Relaxed crystal structures

Sc2NiIn2Sn4 (Cmmm), relaxed in r2SCAN:
{"group": "Cmmm", "cell": {"a": 4.256, "b": 22.052, "c": 4.254}, "sites": [["Sc", "4i", 0, 0.1827, 0], ["Ni", "2c", 0.5, 0, 0.5], ["In", "4j", 0, 0.0725, 0.5], ["Sn", "4i", 0, 0.428, 0], ["Sn", "4j", 0, 0.2973, 0.5]]}

NaInSn2 (C2221), relaxed in r2SCAN:
{"group": "C222_1", "cell": {"a": 6.559, "b": 11.503, "c": 6.417}, "sites": [["Na", "4a", 0.8367, 0, 0], ["In", "4b", 0, 0.2404, 0.25], ["Sn", "8c", 0.3492, 0.1179, 0.0808]]}

Li2InGaSn2 (P-4m2), relaxed in r2SCAN:
{"group": "P-4m2", "cell": {"a": 4.638, "c": 6.555}, "sites": [["Ga", "1a", 0, 0, 0], ["In", "1c", 0.5, 0.5, 0.5], ["Li", "1b", 0.5, 0.5, 0], ["Li", "1d", 0, 0, 0.5], ["Sn", "2g", 0, 0.5, 0.2364]]}

Li2InAlSn2 (P-4m2), relaxed in r2SCAN:
{"group": "P-4m2", "cell": {"a": 4.644, "c": 6.553}, "sites": [["Al", "1a", 0, 0, 0], ["In", "1c", 0.5, 0.5, 0.5], ["Li", "1b", 0.5, 0.5, 0], ["Li", "1d", 0, 0, 0.5], ["Sn", "2g", 0, 0.5, 0.2362]]}

Li3In2GaSn3 (Imm2), relaxed in r2SCAN:
{"group": "Imm2", "cell": {"a": 4.685, "b": 14.014, "c": 6.602}, "sites": [["Ga", "2a", 0, 0, 0], ["In", "4d", 0, 0.3353, -0.0007], ["Li", "2a", 0, 0, 0.5145], ["Li", "4d", 0, 0.3262, 0.4948], ["Sn", "2b", 0, 0.5, 0.2704], ["Sn", "4d", 0, 0.1594, 0.2393]]}

LiInSn (P63mc), relaxed in r2SCAN:
{"group": "P6_3mc", "cell": {"a": 4.716, "c": 7.725}, "sites": [["Li", "2a", 0, 0, 0.19], ["In", "2b", "1/3", "2/3", -0.028], ["Sn", "2b", "1/3", "2/3", 0.3511]]}

NaLiIn2Sn2 (P-4m2), relaxed in r2SCAN:
{"group": "P-4m2", "cell": {"a": 4.846, "c": 6.86}, "sites": [["In", "1a", 0, 0, 0], ["In", "1c", 0.5, 0.5, 0.5], ["Li", "1b", 0.5, 0.5, 0], ["Na", "1d", 0, 0, 0.5], ["Sn", "2g", 0, 0.5, 0.2412]]}

NaInSn (F-43m), relaxed in r2SCAN:
{"group": "F-43m", "cell": {"a": 6.982}, "sites": [["In", "4a", 0, 0, 0], ["Na", "4b", 0.5, 0.5, 0.5], ["Sn", "4c", 0.25, 0.25, 0.25]]}

NaLi2In3Sn3 (Imm2), relaxed in r2SCAN:
{"group": "Imm2", "cell": {"a": 4.821, "b": 14.44, "c": 6.816}, "sites": [["In", "2a", 0, 0, 0], ["In", "4d", 0, 0.3337, -0.0068], ["Na", "2a", 0, 0, 0.4952], ["Li", "4d", 0, 0.3323, 0.4979], ["Sn", "2b", 0, 0.5, 0.2567], ["Sn", "4d", 0, 0.1702, 0.2411]]}
